Relaxed point defects in Hg6PbAl8Te20 (I-4)

Each is one defect in a periodic cell, named by the atoms that it adds and removes. Nearby atoms may have rearranged, and its site needn't be the most stable one. Unless it was free, the lattice is the bulk crystal's, which may come from another functional.

One interstitial Ag atom (AgAl16Hg12Pb2Te40), relaxed in r2SCAN+rVV10 with the lattice free:
71
Lattice="0 0 -12.08 -13.8595 0 0 -13.8595 13.8595 -12.08" pbc="T T T"
Hg -13.857 13.854 -24.134
Te -16.108 13.184 -22.531
Al -15.267 11.089 -21.169
Hg -20.787 13.854 -21.118
Te -13 11.792 -20.03
Te -17.361 10.318 -19.771
Te -21.456 9.175 -19.704
Te -23.082 12.938 -19.732
Hg -6.927 6.924 -18.102
Al -16.636 8.432 -18.092
Al -22.242 11.118 -18.086
Hg -18.036 12.59 -18.088
Pb -13.857 13.854 -18.085
Hg -12.614 9.872 -17.986
Te -9.145 6.199 -16.474
Te -18.569 7.649 -16.474
Te -20.28 11.875 -16.496
Te -14.798 9.214 -16.443
Te -24.15 10.395 -16.406
Te -15.939 12.977 -16.184
Al -8.274 4.079 -15.169
Al -19.44 9.769 -15.169
Hg -13.857 6.924 -15.078
Al -24.871 12.507 -14.987
Te -6.051 4.842 -13.972
Te -21.663 9.006 -13.972
Te -14.582 2.212 -13.681
Te -10.386 3.357 -13.75
Te -16.147 5.983 -13.712
Te -11.567 7.865 -13.712
Te -17.328 10.491 -13.75
Te -13.132 11.636 -13.681
Te -22.765 13.347 -13.659
Hg -10.909 5.681 -12.169
Hg -16.805 8.167 -12.169
Al -9.663 1.45 -12.069
Hg -5.664 2.745 -12.067
Al -15.365 4.145 -12.063
Pb -6.927 6.924 -12.07
Al -12.349 9.703 -12.063
Hg -22.05 11.103 -12.067
Al -18.051 12.398 -12.069
Te -13.216 4.763 -10.637
Te -14.497 9.085 -10.637
Te -11.606 0.664 -10.451
Te -7.843 2.29 -10.424
Te -17.251 3.42 -10.385
Te -10.463 10.428 -10.385
Te -19.871 11.558 -10.424
Te -8.989 6.067 -10.126
Te -18.725 7.781 -10.126
Al -12.447 2.759 -9.089
Al -18.022 5.514 -8.986
Ag -13.857 6.924 -9.038
Al -9.692 8.334 -8.986
Te -14.714 2.056 -7.95
Te -4.632 0.91 -7.652
Te -10.353 3.53 -7.691
Te -6.258 4.673 -7.624
Te -16.018 6.284 -7.439
Te -11.696 7.565 -7.439
Hg -9.678 1.258 -6.008
Al -5.472 2.73 -6.006
Al -11.078 5.416 -6.012
Hg -15.1 3.976 -5.906
Te -7.434 1.973 -4.416
Te -12.916 4.634 -4.363
Te -3.564 3.453 -4.326
Te -11.775 0.871 -4.104
Al -2.843 1.341 -2.907
Te -4.949 0.501 -1.579
